Relaxed structures: F-43m CdS(110) on Fd-3m Bi2Sn2O7(110)

3 cells of CdS(110) on 1 of Bi2Sn2O7(110), with [1-1-2] along [1-10]; the film is strained by +4.5% and +4.5% in the plane and −4.4% along its normal. The learned potential PET-MAD placed the film on the substrate, for up to three pairs of terminations. DFT then relaxed up to 6 Å on each side of the interface, with the rest of the substrate held and the rest of the film rigid, and the same atoms of each slab alone.

The strained slab of F-43m CdS(110) alone (33 Cd and 33 S atoms), relaxed in r2SCAN+rVV10:
66
Lattice="7.5026 0 0 0 10.6103 0 0 0 33.6" pbc="T T F"
S 6.066 3.009 6.832
S 3.566 6.546 6.832
S 1.064 10.083 6.831
Cd 6.438 0.619 7.41
Cd 3.936 4.155 7.411
Cd 1.436 7.693 7.41
Cd 2.357 0.395 8.788
Cd 7.359 3.932 8.789
Cd 4.859 7.469 8.788
S 2.264 2.982 8.893
S 7.264 6.519 8.893
S 4.764 10.056 8.892
S 6.008 2.985 10.836
S 3.509 6.523 10.836
S 1.008 10.059 10.837
Cd 6.091 0.388 10.91
Cd 3.59 3.925 10.911
Cd 1.089 7.461 10.91
Cd 2.31 0.372 12.837
S 2.227 2.968 12.835
Cd 7.311 3.909 12.837
S 7.229 6.504 12.835
Cd 4.811 7.446 12.837
S 4.728 10.041 12.835
Cd 6.061 0.372 14.819
S 5.978 2.968 14.817
Cd 3.56 3.909 14.819
S 3.477 6.504 14.817
Cd 1.059 7.446 14.819
S 0.977 10.041 14.817
Cd 2.31 0.372 16.801
S 2.227 2.968 16.799
Cd 7.311 3.909 16.801
S 7.229 6.504 16.799
Cd 4.811 7.446 16.801
S 4.728 10.041 16.799
Cd 6.061 0.372 18.783
S 5.978 2.968 18.781
Cd 3.56 3.909 18.783
S 3.477 6.504 18.781
Cd 1.059 7.446 18.783
S 0.977 10.041 18.781
Cd 2.31 0.372 20.765
S 2.227 2.968 20.762
Cd 7.311 3.909 20.765
S 7.229 6.504 20.762
Cd 4.811 7.446 20.765
S 4.728 10.041 20.762
Cd 6.091 0.391 22.686
Cd 3.59 3.928 22.686
Cd 1.089 7.465 22.686
S 6.006 2.985 22.763
S 3.505 6.522 22.763
S 1.004 10.058 22.763
S 2.259 2.991 24.705
S 7.261 6.528 24.705
S 4.76 10.065 24.705
Cd 2.353 0.403 24.811
Cd 7.355 3.94 24.811
Cd 4.854 7.477 24.811
Cd 6.429 0.638 26.185
Cd 3.928 4.174 26.185
Cd 1.427 7.711 26.185
S 6.057 3.027 26.769
S 3.556 6.564 26.769
S 1.055 10.1 26.769
